Relaxed crystal structures

Mn2GeSe4 (Pnma), relaxed in r2SCAN+rVV10:
{"group": "Pnma", "cell": {"a": 13.279, "b": 7.711, "c": 6.3}, "sites": [["Mn", "4a", 0, 0, 0], ["Mn", "4c", 0.231, 0.25, 0.4954], ["Ge", "4c", 0.4121, 0.25, 0.9114], ["Se", "4c", 0.0744, 0.25, 0.7479], ["Se", "4c", 0.4076, 0.25, 0.2821], ["Se", "8d", 0.1691, 0.5113, 0.2447]]}

PbCrO(BO3) (Pnma), relaxed in r2SCAN+rVV10:
{"group": "Pnma", "cell": {"a": 6.94, "b": 5.922, "c": 8.135}, "sites": [["Pb", "4c", 0.0585, 0.25, 0.3651], ["Cr", "4a", 0, 0, 0], ["B", "4c", 0.276, 0.25, 0.7643], ["O", "4c", 0.1713, 0.25, 0.9092], ["O", "4c", 0.3929, 0.25, 0.379], ["O", "8d", 0.1707, 0.5482, 0.1939]]}

LiCoAsO4 (Pnma), relaxed in r2SCAN+rVV10:
{"group": "Pnma", "cell": {"a": 10.281, "b": 5.956, "c": 4.859}, "sites": [["Li", "4a", 0, 0, 0], ["Co", "4c", 0.2271, 0.25, 0.4891], ["As", "4c", 0.4076, 0.25, 0.9311], ["O", "4c", 0.0584, 0.25, 0.7108], ["O", "4c", 0.4058, 0.25, 0.2761], ["O", "8d", 0.1683, 0.5291, 0.2727]]}

NaMnVO4 (Pnma), relaxed in r2SCAN+rVV10:
{"group": "Pnma", "cell": {"a": 9.455, "b": 6.79, "c": 5.251}, "sites": [["Na", "4c", 0.1466, 0.25, 0.4874], ["Mn", "4a", 0, 0, 0], ["V", "4c", 0.3194, 0.25, 0.9797], ["O", "4c", 0.1353, 0.25, 0.9381], ["O", "4c", 0.3784, 0.25, 0.2925], ["O", "8d", 0.1145, 0.552, 0.3228]]}

LiNiPO4 (Pnma), relaxed in r2SCAN+rVV10:
{"group": "Pnma", "cell": {"a": 9.955, "b": 5.816, "c": 4.655}, "sites": [["Li", "4a", 0, 0, 0], ["Ni", "4c", 0.2259, 0.25, 0.4839], ["P", "4c", 0.4066, 0.25, 0.9176], ["O", "4c", 0.0506, 0.25, 0.7045], ["O", "4c", 0.4027, 0.25, 0.2444], ["O", "8d", 0.1657, 0.5404, 0.2755]]}

PbFeO(BO3) (Pnma), relaxed in r2SCAN+rVV10:
{"group": "Pnma", "cell": {"a": 6.854, "b": 5.945, "c": 8.462}, "sites": [["Pb", "4c", 0.0495, 0.25, 0.3548], ["Fe", "4a", 0, 0, 0], ["B", "4c", 0.2808, 0.25, 0.7663], ["O", "4c", 0.189, 0.25, 0.9112], ["O", "4c", 0.3918, 0.25, 0.3883], ["O", "8d", 0.1711, 0.5486, 0.1947]]}

BeCr2O4 (Pnma), relaxed in r2SCAN+rVV10:
{"group": "Pnma", "cell": {"a": 9.781, "b": 5.63, "c": 4.552}, "sites": [["Be", "4c", 0.0928, 0.25, 0.4299], ["Cr", "4a", 0, 0, 0], ["Cr", "4c", 0.2688, 0.25, 0.9963], ["O", "4c", 0.0929, 0.25, 0.7743], ["O", "4c", 0.4387, 0.25, 0.2273], ["O", "8d", 0.1633, 0.0221, 0.2586]]}

NaMnAsO4 (Pnma), relaxed in r2SCAN+rVV10:
{"group": "Pnma", "cell": {"a": 10.754, "b": 6.347, "c": 5.14}, "sites": [["Na", "4a", 0, 0, 0], ["Mn", "4c", 0.2191, 0.25, 0.4922], ["As", "4c", 0.3962, 0.25, 0.9418], ["O", "4c", 0.0442, 0.25, 0.6723], ["O", "4c", 0.3902, 0.25, 0.2678], ["O", "8d", 0.1769, 0.5428, 0.2954]]}

Fe2SiO4 (Pnma), relaxed in r2SCAN+rVV10:
{"group": "Pnma", "cell": {"a": 10.335, "b": 6.041, "c": 4.813}, "sites": [["Fe", "4a", 0, 0, 0], ["Fe", "4c", 0.2205, 0.25, 0.4848], ["Si", "4c", 0.402, 0.25, 0.9325], ["O", "4c", 0.0477, 0.25, 0.7081], ["O", "4c", 0.4098, 0.25, 0.2702], ["O", "8d", 0.1676, 0.5344, 0.2915]]}

LiFePO4 (Pnma), relaxed in r2SCAN+rVV10:
{"group": "Pnma", "cell": {"a": 10.22, "b": 5.972, "c": 4.655}, "sites": [["Li", "4a", 0, 0, 0], ["Fe", "4c", 0.2187, 0.25, 0.4716], ["P", "4c", 0.4059, 0.25, 0.9191], ["O", "4c", 0.0447, 0.25, 0.7103], ["O", "4c", 0.4061, 0.25, 0.2462], ["O", "8d", 0.1663, 0.5449, 0.2858]]}

NaFePO4 (Pnma), relaxed in r2SCAN+rVV10:
{"group": "Pnma", "cell": {"a": 8.933, "b": 6.828, "c": 4.993}, "sites": [["Na", "4c", 0.1494, 0.25, 0.4722], ["Fe", "4a", 0, 0, 0], ["P", "4c", 0.3242, 0.25, 0.9672], ["O", "4c", 0.1504, 0.25, 0.9571], ["O", "4c", 0.3847, 0.25, 0.2567], ["O", "8d", 0.1203, 0.5667, 0.3193]]}
